Tetragonal Rb2VI5Br from first principles

Rb2VI5Br was built from Cs2VBr6 (Fm-3m; itself a constructed crystal) by replacing 83.3% of the Br by I in an ordered pattern, then replacing Cs by Rb.

Method
The geometry is from r2SCAN (VASP, 500 eV cutoff) under symmetry constraints. Values from the hybrid HSE06 (VASP), PBEsol (VASP) and the machine-learned potential SevenNet-0 follow a separate relaxation.

Computing times, on virtual CPUs of a shared Intel Xeon server
Method | k-points | One run
r2SCAN (VASP) | 5×5×5 | not given
r2SCAN (GPAW) | 5×5×5 | 22 min on 8 CPUs
PBEsol (VASP) | 5×5×5 | not given
HSE06 (VASP) | 2×2×2 | not given
SevenNet-0 | n/a | under 1 s on 1 CPU
PBEsol+DMFT (w2dynamics) | 6×6×6 | not given
One run is the wall time to compute the 9-atom cell from scratch, at fixed geometry with those k-points, plus any analysis of its bands, orbitals and charges, which differs between methods. Semilocal runs correct the energies, forces and stresses of HSE06 (VASP) for a coarse k-mesh, and a single run's time leaves them out. DMFT's k-points and times are for primitive cells, which can have fewer atoms, and one run covers its bands and all the iterations of its loop.

Spin-orbit coupling is left out of the properties listed below, though the crystal holds I. The formation energy's elemental references include the Br2 molecule and the I2 molecule. The HSE06 k-mesh is coarse, which can put its gap about 0.05 eV off. The spins were started parallel, and another order may lie lower.

Structure
{"space_group": "I4mm (No. 107)", "abc_angstrom": [8.419, 8.419, 10.057], "angles": [90, 90, 90], "sites": [["V", "2a", 0, 0, 0.9957], ["I", "8c", 0.2656, 0.2656, 0.4983], ["Br", "2a", 0, 0, 0.7574], ["I", "2a", 0, 0, 0.257], ["Rb", "4b", 0, 0.5, 0.2484]]}

V has 1 Br at 2.40 and 5 I at 2.63 to 2.79 Å.

Properties
Property | r2SCAN | HSE06 | PBEsol | SevenNet-0
Band gap (eV) | 0.28 | 1.01 | 0.00 | n/a
Formation energy (eV/atom) | −1.285 | −1.196 | −1.124 | −1.124
Spin moment per atom (μB) | 0.11 | 0.11 | 0.11 | n/a
Volume per atom (Å³) | 39.61 | 41.24 | 36.86 | 42.58

The r2SCAN gap is so narrow that the bands may be crossed or inverted. r2SCAN-L in the program VASP has no result, as it failed a test of convergence. Dynamical mean-field theory (PBEsol+DMFT in w2dynamics; U = 5.8 eV and J = 0.64 eV on V d; a static U of 3 eV on Br p and 3 eV on I p) describes the paramagnet at 600 K. Such results depend on U and J, and some true Mott insulators stay metals. The paramagnet is a metal whose quasiparticles are damped, so its mass enhancement is rough. It has a mass enhancement of 3.3 and unscreened d moments of up to 1.3 μB.

Stability
At 0 K, SevenNet-0 finds a vibration that is very soft or unstable.